Relaxed structures: PbZr0.5Sn0.5O3/YLuO3 on KTaO3(001)

Each layer is strained to the substrate's lattice, and an alloy is one ordered cell. In a superlattice, the layers' middles were held while the interfaces relaxed.

Bulk YLuO3, strained in its (001) plane, started from a⁻a⁻c⁻ tilts (YLuO3), relaxed in r2SCAN:
{"group": "Imma", "cell": {"a": 5.643, "b": 8.582, "c": 5.643}, "sites": [["Lu", "4a", 0, 0, 0], ["O", "4e", 0, 0.25, 0.8476], ["O", "8g", 0.25, 0.0904, 0.25], ["Y", "4e", 0, 0.25, 0.4582]]}

A superlattice of the two layers (13 Lu, 72 O, 11 Pb, 5 Sn, 13 Y and 6 Zr atoms), relaxed in r2SCAN:
120
Lattice="5.643 0 0 0 5.643 0 -0.094 -0.1372 50.4837" pbc="T T T"
O 3.72 0.827 0.121
O 4.804 3.701 0.134
O 2.541 2.649 2.127
O 0.233 5.58 2.069
Pb 2.747 0.141 2.176
Pb 0.052 2.889 2.171
O 4.466 1.602 4.073
Zr 2.798 2.807 4.227
O 3.996 4.447 4.156
Sn -0.008 5.619 4.213
O 1.662 1.079 4.355
O 1.111 3.945 4.362
Pb 2.859 0.031 6.321
O 5.434 0.089 6.326
O 2.984 2.619 6.361
Pb 5.557 2.733 6.361
O 1.674 4.456 8.282
O 1.092 1.671 8.435
Sn 2.787 2.772 8.444
Zr 5.609 5.593 8.444
O 4.483 3.872 8.452
O 3.901 1.087 8.605
Pb 0.01 2.816 10.533
O 2.609 2.922 10.542
O 0.127 5.418 10.567
Pb 2.726 5.524 10.577
O 4.478 1.61 12.504
O 1.644 1.026 12.674
Zr 2.77 2.747 12.666
O 3.897 4.467 12.657
Sn 5.592 5.568 12.666
O 1.062 3.883 12.827
Pb 2.814 -0.031 14.755
O 5.413 0.076 14.764
O 2.931 2.571 14.789
Pb 5.531 2.678 14.799
O 1.623 4.401 16.711
O 1.045 1.612 16.885
Sn 2.737 2.719 16.886
O 4.433 3.817 16.896
Zr 5.564 5.534 16.888
O 3.859 1.037 17.065
Pb 5.582 2.747 18.93
O 2.538 2.875 18.976
O 0.064 5.336 19.018
Pb 2.679 5.486 19.036
O 4.349 1.502 20.757
Zr 2.694 2.686 21.109
Sn 5.505 5.51 21.115
O 1.588 0.919 21.226
O 3.76 4.446 21.208
O 1.038 3.87 21.315
Y 2.839 0.022 23.031
O 5.108 0.15 23.151
O 2.915 2.265 23.159
Pb 5.431 2.626 23.325
O 1.897 4.67 24.647
O 0.709 1.883 25.183
Lu 2.636 2.713 25.394
Lu 0.047 5.486 25.383
O 3.854 1.021 25.897
O 4.391 3.884 25.948
Y 5.422 2.385 27.322
O 0.775 0.258 27.43
O 1.911 3.159 27.435
Y 2.948 5.242 27.36
O 3.896 1.033 28.75
O 4.445 3.846 28.753
Lu 2.761 2.719 29.501
Lu 5.574 5.524 29.502
O 1.064 1.577 30.212
O 1.621 4.398 30.23
Y 2.588 0.179 31.613
O 3.578 2.282 31.604
Y 0.073 2.998 31.599
O 4.723 5.102 31.6
O 1.001 1.589 33.023
O 1.632 4.411 33.023
Lu 2.728 2.684 33.706
Lu 5.549 5.506 33.706
O 3.823 0.958 34.39
O 4.454 3.78 34.39
O 0.732 0.272 35.804
Y 5.412 2.38 35.804
O 1.902 3.094 35.804
Y 2.864 5.202 35.804
O 3.823 0.958 37.218
O 4.454 3.78 37.218
Lu 2.728 2.684 37.901
Lu 5.549 5.506 37.901
O 1.001 1.589 38.584
O 1.632 4.411 38.584
Y 2.591 0.167 39.998
O 3.553 2.275 39.998
Y 0.043 2.989 39.998
O 4.723 5.096 39.998
O 1 1.591 41.411
O 1.627 4.411 41.407
Lu 2.717 2.688 42.092
Lu 5.554 5.509 42.09
O 3.838 0.978 42.779
O 4.43 3.804 42.787
O 0.756 0.286 44.19
Y 5.38 2.381 44.185
O 1.874 3.106 44.183
Y 2.892 5.201 44.188
O 3.859 0.978 45.582
O 4.43 3.795 45.603
Lu 2.692 2.674 46.266
Lu -0.054 5.498 46.257
O 1.015 1.557 47.036
O 1.631 4.393 47.008
O 3.506 2.305 48.321
Y 2.589 0.176 48.437
Y 0.004 2.972 48.435
O 4.784 5.146 48.372
O 1.521 4.344 49.822
O 1.001 1.442 49.857
Lu 2.79 2.707 50.403
Zr 5.44 5.488 50.386
